Relaxed structures from a DFT study of these cases:
- a 2-atom Au cluster on bare AlN(10-10)
- a single Au adatom on bare AlN(10-10)
- a 3-atom Au cluster on bare AlN(10-10)
- a 4-atom Au cluster on bare AlN(10-10)

They can include metastable forms and reference structures, such as a clean host or a free molecule. Learned potentials proposed many of the starting structures, and made any amorphous part.

A slab (Al48Au2N48), relaxed in rev-vdW-DF2 with the first 48 atoms held:
98
Lattice="10.556 0 0 -4.6852 8.7729 0 0 0 27.4" pbc="T T F"
N 8.3 0.931 2
N 0.482 2.393 2
N 3.22 3.856 2
N 5.958 5.318 2
N -1.861 6.78 2
N 0.877 8.242 2
Al 1.306 0.851 2.201
Al 4.044 2.313 2.201
Al 6.782 3.775 2.201
Al -1.037 5.237 2.201
Al 1.701 6.699 2.201
Al 4.439 8.161 2.201
Al 6.656 0.716 2.763
N 3.024 0.928 2.84
Al -1.162 2.178 2.763
N 5.762 2.39 2.84
Al 1.576 3.64 2.763
N -2.057 3.853 2.84
Al 4.313 5.102 2.763
N 0.681 5.315 2.84
Al -3.505 6.564 2.763
N 3.419 6.777 2.84
Al -0.767 8.026 2.763
N -4.399 8.239 2.84
N 6.92 0.221 4.64
N -0.898 1.683 4.64
N 1.84 3.146 4.64
N 4.577 4.608 4.64
N -3.241 6.07 4.64
N -0.503 7.532 4.64
Al -0.01 0.019 4.68
Al 2.728 1.482 4.68
Al 5.466 2.944 4.68
Al -2.352 4.406 4.68
Al 0.386 5.868 4.68
Al 3.124 7.33 4.68
Al 5.277 0.003 5.512
N 1.644 0.218 5.535
Al 8.015 1.465 5.512
N 4.381 1.681 5.535
Al 0.197 2.927 5.512
N 7.119 3.143 5.535
Al 2.935 4.389 5.512
N -0.699 4.605 5.535
Al 5.672 5.852 5.512
N 2.039 6.067 5.535
Al -2.146 7.314 5.512
N 4.776 7.529 5.535
N 8.289 0.953 7.334
N 0.471 2.413 7.331
N 3.208 3.877 7.334
N 5.946 5.335 7.336
N -1.871 6.8 7.335
N 0.869 8.261 7.336
Al 1.368 0.734 7.357
Al 4.108 2.198 7.358
Al 6.844 3.656 7.358
Al -0.975 5.121 7.353
Al 1.765 6.581 7.358
Al 4.499 8.044 7.358
Al 6.641 0.749 8.21
N 3.012 0.954 8.238
Al -1.175 2.208 8.209
N 5.749 2.417 8.245
Al 1.558 3.667 8.209
N -2.065 3.881 8.246
Al 4.294 5.133 8.21
N 0.662 5.338 8.246
Al 7.031 6.598 8.201
N 3.404 6.802 8.246
Al -0.784 8.063 8.201
N 6.142 8.263 8.237
N 9.668 1.653 10.039
N 1.86 3.12 10.038
N 6.937 0.196 10.059
Al 2.756 1.449 10.119
Al 5.486 2.904 10.133
Al 8.199 4.359 10.104
N 4.589 4.579 10.059
Al 0.427 5.846 10.104
N -3.225 6.045 10.054
Al 3.145 7.291 10.133
N -0.491 7.505 10.054
Al 5.872 8.751 10.119
Al 5.222 0.112 10.723
Al 7.966 1.571 10.735
Al 2.874 4.489 10.736
Al 5.613 5.958 10.723
Al -2.213 7.441 10.706
Al 0.188 2.944 10.796
N 1.645 0.216 10.889
N 4.392 1.66 10.907
N 7.131 3.123 10.91
N -0.685 4.579 10.871
N 2.048 6.046 10.91
N 4.787 7.509 10.907
Au -0.378 4.008 12.921
Au 0.12 3.085 15.195

A slab (Al48Au3N48, net moment 1 μB), relaxed in r2SCAN+rVV10 with the first 48 atoms held:
99
Lattice="10.556 0 0 -4.6852 8.7729 0 0 0 27.4" pbc="T T F"
N 8.3 0.931 2
N 0.482 2.393 2
N 3.22 3.856 2
N 5.958 5.318 2
N -1.861 6.78 2
N 0.877 8.242 2
Al 1.306 0.851 2.201
Al 4.044 2.313 2.201
Al 6.782 3.775 2.201
Al -1.037 5.237 2.201
Al 1.701 6.699 2.201
Al 4.439 8.161 2.201
Al 6.656 0.716 2.763
N 3.024 0.928 2.84
Al -1.162 2.178 2.763
N 5.762 2.39 2.84
Al 1.576 3.64 2.763
N -2.057 3.853 2.84
Al 4.313 5.102 2.763
N 0.681 5.315 2.84
Al -3.505 6.564 2.763
N 3.419 6.777 2.84
Al -0.767 8.026 2.763
N -4.399 8.239 2.84
N 6.92 0.221 4.64
N -0.898 1.683 4.64
N 1.84 3.146 4.64
N 4.577 4.608 4.64
N -3.241 6.07 4.64
N -0.503 7.532 4.64
Al -0.01 0.019 4.68
Al 2.728 1.482 4.68
Al 5.466 2.944 4.68
Al -2.352 4.406 4.68
Al 0.386 5.868 4.68
Al 3.124 7.33 4.68
Al 5.277 0.003 5.512
N 1.644 0.218 5.535
Al 8.015 1.465 5.512
N 4.381 1.681 5.535
Al 0.197 2.927 5.512
N 7.119 3.143 5.535
Al 2.935 4.389 5.512
N -0.699 4.605 5.535
Al 5.672 5.852 5.512
N 2.039 6.067 5.535
Al -2.146 7.314 5.512
N 4.776 7.529 5.535
Al 1.361 0.74 7.336
N 8.298 0.953 7.335
Al 4.106 2.199 7.342
N 0.469 2.411 7.309
Al 6.837 3.661 7.346
N 3.215 3.875 7.313
Al -0.982 5.123 7.332
N 5.943 5.342 7.34
Al 1.77 6.59 7.338
N -1.878 6.793 7.314
N 0.868 8.264 7.324
Al 4.505 8.043 7.357
Al 6.64 0.751 8.185
N 3.005 0.938 8.201
Al -1.159 2.214 8.203
N 5.745 2.417 8.227
Al 1.557 3.675 8.162
N -2.066 3.875 8.215
Al 4.285 5.124 8.21
N 0.665 5.341 8.191
Al -3.515 6.606 8.203
N 3.405 6.799 8.233
Al -0.796 8.049 8.175
N -4.403 8.275 8.244
N 1.854 3.115 9.925
N 6.941 0.194 10.031
Al 2.766 1.449 10.027
N -0.858 1.678 10.047
Al 8.175 4.367 10.048
Al 0.422 5.862 10.013
N -3.232 6.062 10.025
N -0.504 7.515 9.982
Al 5.474 2.908 10.112
N 4.562 4.575 10.066
Al 3.148 7.286 10.11
Al 5.869 8.748 10.104
Al 5.216 0.096 10.655
Al 7.971 1.578 10.666
Al 5.611 5.953 10.68
Al 0.235 2.987 10.847
Al 2.838 4.434 10.779
N -0.69 4.579 10.785
N 1.684 0.158 10.926
N 4.383 1.64 10.851
N 7.132 3.118 10.86
N 2.031 6.036 10.85
Al -2.124 7.301 10.912
N 4.79 7.505 10.881
Au 1.458 1.552 12.517
Au -1.101 5.742 12.605
Au 1.464 4.085 13.032

A slab (Al48Au3N48, net moment 1 μB), relaxed in r2SCAN+rVV10 with the first 48 atoms held:
99
Lattice="10.556 0 0 -4.6852 8.7729 0 0 0 27.4" pbc="T T F"
N 8.3 0.931 2
N 0.482 2.393 2
N 3.22 3.856 2
N 5.958 5.318 2
N -1.861 6.78 2
N 0.877 8.242 2
Al 1.306 0.851 2.201
Al 4.044 2.313 2.201
Al 6.782 3.775 2.201
Al -1.037 5.237 2.201
Al 1.701 6.699 2.201
Al 4.439 8.161 2.201
Al 6.656 0.716 2.763
N 3.024 0.928 2.84
Al -1.162 2.178 2.763
N 5.762 2.39 2.84
Al 1.576 3.64 2.763
N -2.057 3.853 2.84
Al 4.313 5.102 2.763
N 0.681 5.315 2.84
Al -3.505 6.564 2.763
N 3.419 6.777 2.84
Al -0.767 8.026 2.763
N -4.399 8.239 2.84
N 6.92 0.221 4.64
N -0.898 1.683 4.64
N 1.84 3.146 4.64
N 4.577 4.608 4.64
N -3.241 6.07 4.64
N -0.503 7.532 4.64
Al -0.01 0.019 4.68
Al 2.728 1.482 4.68
Al 5.466 2.944 4.68
Al -2.352 4.406 4.68
Al 0.386 5.868 4.68
Al 3.124 7.33 4.68
Al 5.277 0.003 5.512
N 1.644 0.218 5.535
Al 8.015 1.465 5.512
N 4.381 1.681 5.535
Al 0.197 2.927 5.512
N 7.119 3.143 5.535
Al 2.935 4.389 5.512
N -0.699 4.605 5.535
Al 5.672 5.852 5.512
N 2.039 6.067 5.535
Al -2.146 7.314 5.512
N 4.776 7.529 5.535
Al 1.364 0.742 7.338
N 8.296 0.954 7.33
Al 4.103 2.197 7.348
N 0.472 2.412 7.317
Al 6.838 3.657 7.34
N 3.203 3.871 7.33
Al -0.977 5.125 7.334
N 5.947 5.339 7.326
Al 1.768 6.587 7.34
N -1.871 6.798 7.315
Al 4.502 8.048 7.348
N 0.865 8.262 7.326
Al 6.642 0.749 8.185
N 2.999 0.95 8.224
Al -1.163 2.215 8.201
N 5.747 2.413 8.222
Al 1.545 3.661 8.201
N -2.067 3.874 8.201
Al 4.293 5.133 8.185
N 0.669 5.335 8.201
Al -3.514 6.606 8.186
N 3.408 6.802 8.222
Al -0.796 8.057 8.186
N -4.404 8.271 8.224
N 6.94 0.197 10.031
N -0.865 1.678 10.028
N 1.827 3.115 10.027
Al 8.176 4.363 10.026
N 4.587 4.577 10.031
Al 0.437 5.868 10.026
N -3.233 6.053 9.994
N -0.493 7.516 9.994
Al 2.763 1.454 10.071
Al 5.484 2.902 10.102
Al 3.148 7.292 10.102
Al 5.865 8.748 10.071
Al 5.218 0.105 10.663
Al 7.975 1.576 10.671
Al 2.865 4.484 10.672
Al 5.621 5.958 10.664
N -0.697 4.601 10.761
N 1.693 0.126 10.882
N 4.39 1.651 10.863
Al 0.17 2.978 10.934
N 7.137 3.119 10.851
N 2.048 6.039 10.851
Al -2.126 7.277 10.884
N 4.796 7.505 10.863
Au 1.098 1.243 12.545
Au -1.264 5.656 12.611
Au -0.001 3.324 13.548

A slab (Al48Au3N48, net moment 1 μB), relaxed in r2SCAN+rVV10 with the first 48 atoms held:
99
Lattice="10.556 0 0 -4.6852 8.7729 0 0 0 27.4" pbc="T T F"
N 8.3 0.931 2
N 0.482 2.393 2
N 3.22 3.856 2
N 5.958 5.318 2
N -1.861 6.78 2
N 0.877 8.242 2
Al 1.306 0.851 2.201
Al 4.044 2.313 2.201
Al 6.782 3.775 2.201
Al -1.037 5.237 2.201
Al 1.701 6.699 2.201
Al 4.439 8.161 2.201
Al 6.656 0.716 2.763
N 3.024 0.928 2.84
Al -1.162 2.178 2.763
N 5.762 2.39 2.84
Al 1.576 3.64 2.763
N -2.057 3.853 2.84
Al 4.313 5.102 2.763
N 0.681 5.315 2.84
Al -3.505 6.564 2.763
N 3.419 6.777 2.84
Al -0.767 8.026 2.763
N -4.399 8.239 2.84
N 6.92 0.221 4.64
N -0.898 1.683 4.64
N 1.84 3.146 4.64
N 4.577 4.608 4.64
N -3.241 6.07 4.64
N -0.503 7.532 4.64
Al -0.01 0.019 4.68
Al 2.728 1.482 4.68
Al 5.466 2.944 4.68
Al -2.352 4.406 4.68
Al 0.386 5.868 4.68
Al 3.124 7.33 4.68
Al 5.277 0.003 5.512
N 1.644 0.218 5.535
Al 8.015 1.465 5.512
N 4.381 1.681 5.535
Al 0.197 2.927 5.512
N 7.119 3.143 5.535
Al 2.935 4.389 5.512
N -0.699 4.605 5.535
Al 5.672 5.852 5.512
N 2.039 6.067 5.535
Al -2.146 7.314 5.512
N 4.776 7.529 5.535
Al 1.372 0.736 7.34
N 8.289 0.947 7.323
Al 4.108 2.2 7.345
N 0.478 2.416 7.325
Al 6.837 3.665 7.339
N 3.22 3.879 7.328
Al -0.978 5.124 7.345
N 5.947 5.337 7.316
Al 1.763 6.582 7.346
N -1.878 6.797 7.323
Al 4.499 8.041 7.34
N 0.859 8.259 7.327
Al 6.637 0.74 8.178
N 3.012 0.953 8.223
Al -1.177 2.209 8.167
N 5.757 2.413 8.226
Al 1.566 3.684 8.179
N 8.481 3.866 8.217
Al 4.31 5.15 8.205
N 0.665 5.339 8.217
Al 7.021 6.593 8.199
N 3.404 6.806 8.214
Al -0.795 8.05 8.191
N -4.411 8.269 8.202
N 6.931 0.186 10.019
N -0.879 1.658 10.01
N 1.863 3.13 10.026
N 4.601 4.601 10.022
N 7.313 6.046 9.994
N -0.497 7.503 10.028
Al 5.854 8.729 10.044
Al 2.775 1.473 10.075
Al 5.454 2.916 10.076
Al -2.327 4.399 10.059
Al 0.41 5.834 10.096
Al 3.16 7.277 10.093
Al 0.141 3.047 10.648
Al 5.216 0.1 10.671
Al 7.983 1.52 10.666
Al 2.894 4.513 10.678
Al -2.189 7.349 10.746
N 1.656 0.212 10.795
N -0.696 4.582 10.846
N 4.794 7.508 10.849
N 4.404 1.653 10.863
N 7.143 3.088 10.868
Al 5.653 5.925 10.91
N 2.05 6.048 10.857
Au 6.583 4.288 12.592
Au -3.23 8.193 12.818
Au 6.444 6.244 14.218

A slab (Al48Au3N48, net moment 1 μB), relaxed in PBEsol with the first 48 atoms held:
99
Lattice="10.556 0 0 -4.6852 8.7729 0 0 0 27.4" pbc="T T F"
N 8.3 0.931 2
N 0.482 2.393 2
N 3.22 3.856 2
N 5.958 5.318 2
N -1.861 6.78 2
N 0.877 8.242 2
Al 1.306 0.851 2.201
Al 4.044 2.313 2.201
Al 6.782 3.775 2.201
Al -1.037 5.237 2.201
Al 1.701 6.699 2.201
Al 4.439 8.161 2.201
Al 6.656 0.716 2.763
N 3.024 0.928 2.84
Al -1.162 2.178 2.763
N 5.762 2.39 2.84
Al 1.576 3.64 2.763
N -2.057 3.853 2.84
Al 4.313 5.102 2.763
N 0.681 5.315 2.84
Al -3.505 6.564 2.763
N 3.419 6.777 2.84
Al -0.767 8.026 2.763
N -4.399 8.239 2.84
N 6.92 0.221 4.64
N -0.898 1.683 4.64
N 1.84 3.146 4.64
N 4.577 4.608 4.64
N -3.241 6.07 4.64
N -0.503 7.532 4.64
Al -0.01 0.019 4.68
Al 2.728 1.482 4.68
Al 5.466 2.944 4.68
Al -2.352 4.406 4.68
Al 0.386 5.868 4.68
Al 3.124 7.33 4.68
Al 5.277 0.003 5.512
N 1.644 0.218 5.535
Al 8.015 1.465 5.512
N 4.381 1.681 5.535
Al 0.197 2.927 5.512
N 7.119 3.143 5.535
Al 2.935 4.389 5.512
N -0.699 4.605 5.535
Al 5.672 5.852 5.512
N 2.039 6.067 5.535
Al -2.146 7.314 5.512
N 4.776 7.529 5.535
Al 1.361 0.74 7.342
N 8.298 0.955 7.34
Al 4.105 2.197 7.348
N 0.468 2.412 7.313
N 3.216 3.876 7.317
Al -0.983 5.123 7.338
N 5.941 5.346 7.347
Al 1.771 6.592 7.343
N -1.88 6.794 7.319
N 0.867 8.266 7.329
Al 6.835 3.661 7.351
Al 4.506 8.043 7.364
Al 6.641 0.75 8.198
N 3.004 0.939 8.215
Al -1.159 2.212 8.216
N 5.743 2.419 8.241
Al 1.557 3.675 8.169
N -2.068 3.875 8.227
Al 4.285 5.122 8.225
N 0.665 5.344 8.2
Al -3.514 6.606 8.218
N 3.405 6.8 8.247
Al -0.796 8.048 8.185
N -4.402 8.278 8.261
N 1.856 3.112 9.931
N 6.942 0.191 10.044
Al 2.767 1.443 10.047
Al 0.424 5.861 10.026
N -3.229 6.067 10.044
N -0.508 7.514 9.994
N -0.855 1.675 10.061
Al 5.474 2.905 10.126
Al 8.17 4.365 10.062
N 4.559 4.574 10.083
Al 3.151 7.283 10.126
Al 5.874 8.745 10.126
Al 5.215 0.094 10.675
Al 7.971 1.579 10.679
Al 5.609 5.954 10.698
Al 2.836 4.428 10.804
N -0.693 4.575 10.796
N 4.381 1.644 10.885
Al 0.237 2.983 10.862
N 7.127 3.122 10.892
N 2.029 6.039 10.882
Al -2.117 7.294 10.95
N 4.787 7.51 10.917
N 1.685 0.158 10.971
Au 1.483 1.569 12.523
Au -1.043 5.729 12.611
Au 1.427 4.099 13.029

A slab (Al48Au3N48, net moment 1 μB), relaxed in rev-vdW-DF2 with the first 48 atoms held:
99
Lattice="10.556 0 0 -4.6852 8.7729 0 0 0 27.4" pbc="T T F"
N 8.3 0.931 2
N 0.482 2.393 2
N 3.22 3.856 2
N 5.958 5.318 2
N -1.861 6.78 2
N 0.877 8.242 2
Al 1.306 0.851 2.201
Al 4.044 2.313 2.201
Al 6.782 3.775 2.201
Al -1.037 5.237 2.201
Al 1.701 6.699 2.201
Al 4.439 8.161 2.201
Al 6.656 0.716 2.763
N 3.024 0.928 2.84
Al -1.162 2.178 2.763
N 5.762 2.39 2.84
Al 1.576 3.64 2.763
N -2.057 3.853 2.84
Al 4.313 5.102 2.763
N 0.681 5.315 2.84
Al -3.505 6.564 2.763
N 3.419 6.777 2.84
Al -0.767 8.026 2.763
N -4.399 8.239 2.84
N 6.92 0.221 4.64
N -0.898 1.683 4.64
N 1.84 3.146 4.64
N 4.577 4.608 4.64
N -3.241 6.07 4.64
N -0.503 7.532 4.64
Al -0.01 0.019 4.68
Al 2.728 1.482 4.68
Al 5.466 2.944 4.68
Al -2.352 4.406 4.68
Al 0.386 5.868 4.68
Al 3.124 7.33 4.68
Al 5.277 0.003 5.512
N 1.644 0.218 5.535
Al 8.015 1.465 5.512
N 4.381 1.681 5.535
Al 0.197 2.927 5.512
N 7.119 3.143 5.535
Al 2.935 4.389 5.512
N -0.699 4.605 5.535
Al 5.672 5.852 5.512
N 2.039 6.067 5.535
Al -2.146 7.314 5.512
N 4.776 7.529 5.535
Al 1.361 0.739 7.348
N 8.297 0.955 7.346
N 0.469 2.413 7.32
N 3.214 3.877 7.324
Al -0.982 5.122 7.344
N -1.879 6.794 7.325
N 0.868 8.265 7.334
Al 4.106 2.198 7.355
Al 6.837 3.66 7.358
N 5.942 5.344 7.35
Al 1.771 6.59 7.351
Al 4.505 8.043 7.368
Al 6.641 0.751 8.21
N 3.005 0.94 8.227
Al -1.158 2.212 8.229
Al 1.558 3.672 8.188
N -2.068 3.876 8.241
Al 4.286 5.122 8.235
N 0.664 5.342 8.215
Al -3.514 6.604 8.227
Al -0.794 8.048 8.198
N 5.743 2.42 8.255
N 3.406 6.801 8.258
N -4.404 8.277 8.269
N 1.854 3.113 9.962
Al 0.422 5.859 10.045
N -0.506 7.512 10.012
N 6.943 0.193 10.061
Al 2.767 1.445 10.063
N -0.854 1.677 10.082
Al 5.475 2.905 10.148
Al 8.177 4.363 10.082
N 4.561 4.573 10.099
N -3.23 6.061 10.057
Al 3.151 7.286 10.142
Al 5.871 8.745 10.137
Al 5.219 0.088 10.709
Al 7.975 1.573 10.72
Al 5.614 5.948 10.734
Al 2.84 4.431 10.834
N -0.689 4.576 10.831
N 4.382 1.64 10.903
Al 0.24 2.981 10.905
N 7.13 3.12 10.913
N 2.029 6.041 10.893
N 4.789 7.507 10.933
N 1.684 0.155 10.972
Al -2.119 7.291 10.964
Au 1.454 1.532 12.588
Au -1.091 5.756 12.684
Au 1.485 4.092 13.105

A slab (Al48Au3N48, net moment 1 μB), relaxed in PBEsol with the first 48 atoms held:
99
Lattice="10.556 0 0 -4.6852 8.7729 0 0 0 27.4" pbc="T T F"
N 8.3 0.931 2
N 0.482 2.393 2
N 3.22 3.856 2
N 5.958 5.318 2
N -1.861 6.78 2
N 0.877 8.242 2
Al 1.306 0.851 2.201
Al 4.044 2.313 2.201
Al 6.782 3.775 2.201
Al -1.037 5.237 2.201
Al 1.701 6.699 2.201
Al 4.439 8.161 2.201
Al 6.656 0.716 2.763
N 3.024 0.928 2.84
Al -1.162 2.178 2.763
N 5.762 2.39 2.84
Al 1.576 3.64 2.763
N -2.057 3.853 2.84
Al 4.313 5.102 2.763
N 0.681 5.315 2.84
Al -3.505 6.564 2.763
N 3.419 6.777 2.84
Al -0.767 8.026 2.763
N -4.399 8.239 2.84
N 6.92 0.221 4.64
N -0.898 1.683 4.64
N 1.84 3.146 4.64
N 4.577 4.608 4.64
N -3.241 6.07 4.64
N -0.503 7.532 4.64
Al -0.01 0.019 4.68
Al 2.728 1.482 4.68
Al 5.466 2.944 4.68
Al -2.352 4.406 4.68
Al 0.386 5.868 4.68
Al 3.124 7.33 4.68
Al 5.277 0.003 5.512
N 1.644 0.218 5.535
Al 8.015 1.465 5.512
N 4.381 1.681 5.535
Al 0.197 2.927 5.512
N 7.119 3.143 5.535
Al 2.935 4.389 5.512
N -0.699 4.605 5.535
Al 5.672 5.852 5.512
N 2.039 6.067 5.535
Al -2.146 7.314 5.512
N 4.776 7.529 5.535
Al 1.373 0.737 7.346
N 8.289 0.948 7.327
N 0.479 2.418 7.33
Al 6.837 3.665 7.345
N 3.221 3.882 7.334
N 5.946 5.338 7.32
N -1.88 6.797 7.328
Al 4.499 8.04 7.346
N 0.857 8.26 7.331
Al 4.109 2.2 7.353
Al -0.979 5.123 7.351
Al 1.763 6.582 7.351
Al 6.637 0.74 8.189
N 3.01 0.954 8.239
Al -1.177 2.208 8.178
N 5.757 2.416 8.243
Al 1.568 3.683 8.191
N 8.479 3.867 8.232
Al 4.312 5.15 8.22
N 0.664 5.341 8.23
Al 7.02 6.592 8.209
N 3.402 6.807 8.225
Al -0.795 8.048 8.203
N -4.41 8.271 8.214
N 6.93 0.182 10.028
N -0.875 1.657 10.021
N 1.866 3.129 10.039
N 4.608 4.607 10.042
N 7.309 6.044 10.006
N -0.499 7.501 10.041
Al 2.776 1.469 10.095
Al 5.456 2.917 10.097
Al -2.328 4.396 10.078
Al 0.411 5.832 10.109
Al 3.16 7.272 10.106
Al 5.858 8.726 10.06
Al 5.214 0.102 10.685
Al 7.987 1.512 10.683
Al 0.14 3.051 10.66
Al 2.896 4.515 10.696
N 1.652 0.218 10.839
Al -2.19 7.344 10.767
N 4.402 1.66 10.899
N 7.145 3.084 10.906
N -0.699 4.589 10.879
Al 5.656 5.932 10.943
N 2.045 6.053 10.89
N 4.786 7.518 10.882
Au 6.602 4.28 12.599
Au -3.282 8.158 12.82
Au 6.437 6.218 14.238

A slab (Al48Au3N48, net moment 1 μB), relaxed in rev-vdW-DF2 with the first 48 atoms held:
99
Lattice="10.556 0 0 -4.6852 8.7729 0 0 0 27.4" pbc="T T F"
N 8.3 0.931 2
N 0.482 2.393 2
N 3.22 3.856 2
N 5.958 5.318 2
N -1.861 6.78 2
N 0.877 8.242 2
Al 1.306 0.851 2.201
Al 4.044 2.313 2.201
Al 6.782 3.775 2.201
Al -1.037 5.237 2.201
Al 1.701 6.699 2.201
Al 4.439 8.161 2.201
Al 6.656 0.716 2.763
N 3.024 0.928 2.84
Al -1.162 2.178 2.763
N 5.762 2.39 2.84
Al 1.576 3.64 2.763
N -2.057 3.853 2.84
Al 4.313 5.102 2.763
N 0.681 5.315 2.84
Al -3.505 6.564 2.763
N 3.419 6.777 2.84
Al -0.767 8.026 2.763
N -4.399 8.239 2.84
N 6.92 0.221 4.64
N -0.898 1.683 4.64
N 1.84 3.146 4.64
N 4.577 4.608 4.64
N -3.241 6.07 4.64
N -0.503 7.532 4.64
Al -0.01 0.019 4.68
Al 2.728 1.482 4.68
Al 5.466 2.944 4.68
Al -2.352 4.406 4.68
Al 0.386 5.868 4.68
Al 3.124 7.33 4.68
Al 5.277 0.003 5.512
N 1.644 0.218 5.535
Al 8.015 1.465 5.512
N 4.381 1.681 5.535
Al 0.197 2.927 5.512
N 7.119 3.143 5.535
Al 2.935 4.389 5.512
N -0.699 4.605 5.535
Al 5.672 5.852 5.512
N 2.039 6.067 5.535
Al -2.146 7.314 5.512
N 4.776 7.529 5.535
N 8.289 0.949 7.333
N 0.477 2.417 7.335
N 3.219 3.881 7.339
N 5.946 5.338 7.327
N -1.879 6.798 7.334
N 0.859 8.26 7.337
Al 1.372 0.735 7.353
Al 4.109 2.199 7.357
Al 6.838 3.664 7.352
Al -0.978 5.123 7.357
Al 1.764 6.581 7.359
Al 4.5 8.04 7.353
Al 6.638 0.739 8.202
N 3.011 0.954 8.248
Al -1.177 2.208 8.192
Al 1.567 3.682 8.204
N 8.48 3.868 8.244
Al 4.311 5.148 8.23
N 0.663 5.341 8.244
Al 7.022 6.591 8.224
N 3.403 6.807 8.24
Al -0.793 8.048 8.216
N -4.412 8.27 8.228
N 5.756 2.415 8.252
N 6.931 0.183 10.048
N -0.878 1.656 10.041
N 7.311 6.044 10.03
Al 2.776 1.47 10.109
Al 5.457 2.913 10.11
N 1.864 3.129 10.056
Al -2.328 4.394 10.095
N 4.605 4.601 10.056
Al 0.411 5.831 10.131
Al 3.161 7.274 10.127
N -0.497 7.5 10.059
Al 5.857 8.726 10.079
Al 5.218 0.094 10.725
Al 7.989 1.508 10.723
Al 0.144 3.042 10.7
Al 2.898 4.507 10.733
N 1.655 0.213 10.845
Al -2.186 7.342 10.801
N 4.403 1.656 10.914
N 7.144 3.085 10.921
N -0.698 4.584 10.899
N 2.048 6.049 10.911
N 4.791 7.513 10.904
Al 5.654 5.923 10.964
Au 6.578 4.28 12.662
Au -3.209 8.197 12.893
Au 6.451 6.241 14.328

A slab (Al48Au4N48), relaxed in r2SCAN+rVV10 with the first 48 atoms held:
100
Lattice="10.556 0 0 -4.6852 8.7729 0 0 0 27.4" pbc="T T F"
N 8.3 0.931 2
N 0.482 2.393 2
N 3.22 3.856 2
N 5.958 5.318 2
N -1.861 6.78 2
N 0.877 8.242 2
Al 1.306 0.851 2.201
Al 4.044 2.313 2.201
Al 6.782 3.775 2.201
Al -1.037 5.237 2.201
Al 1.701 6.699 2.201
Al 4.439 8.161 2.201
Al 6.656 0.716 2.763
N 3.024 0.928 2.84
Al -1.162 2.178 2.763
N 5.762 2.39 2.84
Al 1.576 3.64 2.763
N -2.057 3.853 2.84
Al 4.313 5.102 2.763
N 0.681 5.315 2.84
Al -3.505 6.564 2.763
N 3.419 6.777 2.84
Al -0.767 8.026 2.763
N -4.399 8.239 2.84
N 6.92 0.221 4.64
N -0.898 1.683 4.64
N 1.84 3.146 4.64
N 4.577 4.608 4.64
N -3.241 6.07 4.64
N -0.503 7.532 4.64
Al -0.01 0.019 4.68
Al 2.728 1.482 4.68
Al 5.466 2.944 4.68
Al -2.352 4.406 4.68
Al 0.386 5.868 4.68
Al 3.124 7.33 4.68
Al 5.277 0.003 5.512
N 1.644 0.218 5.535
Al 8.015 1.465 5.512
N 4.381 1.681 5.535
Al 0.197 2.927 5.512
N 7.119 3.143 5.535
Al 2.935 4.389 5.512
N -0.699 4.605 5.535
Al 5.672 5.852 5.512
N 2.039 6.067 5.535
Al -2.146 7.314 5.512
N 4.776 7.529 5.535
Al 1.367 0.743 7.343
N 8.293 0.95 7.301
Al 4.097 2.194 7.346
N 0.469 2.414 7.321
Al 6.845 3.66 7.343
N 3.19 3.864 7.332
N 5.945 5.337 7.326
Al 1.756 6.588 7.341
N -1.855 6.806 7.326
Al 4.501 8.051 7.337
N 0.868 8.265 7.319
Al -0.966 5.123 7.351
Al 6.649 0.763 8.178
Al 9.361 2.22 8.185
N 5.737 2.42 8.205
Al 1.536 3.658 8.215
N -2.073 3.892 8.209
Al 4.29 5.121 8.168
Al -3.507 6.59 8.172
N 3.404 6.786 8.209
Al -0.768 8.064 8.198
N -4.398 8.254 8.208
N 3.005 0.952 8.256
N 0.681 5.345 8.252
N 6.95 0.217 9.95
N 9.638 1.663 9.951
N 4.573 4.568 10.014
N -3.205 6.044 10.015
Al 3.163 7.334 10.032
N -0.482 7.516 10.036
Al 5.843 8.771 10.035
Al 2.752 1.469 10.114
Al 5.502 2.897 10.063
N 1.821 3.122 10.072
Al -2.311 4.345 10.096
Al 0.369 5.809 10.114
Al 5.635 5.927 10.636
Al 2.883 4.465 10.689
Al -2.184 7.4 10.682
Al 5.289 0.073 10.775
Al 7.978 1.538 10.838
N 7.118 3.127 10.835
N 4.809 7.47 10.806
N 1.651 0.195 10.911
N 4.401 1.667 10.884
Al 0.097 2.946 10.866
N -0.684 4.562 10.889
N 2.067 6.056 10.933
Au 0.311 0.997 12.566
Au 1.913 7.479 12.569
Au 5.747 1.172 12.978
Au 8.383 0.916 13.247
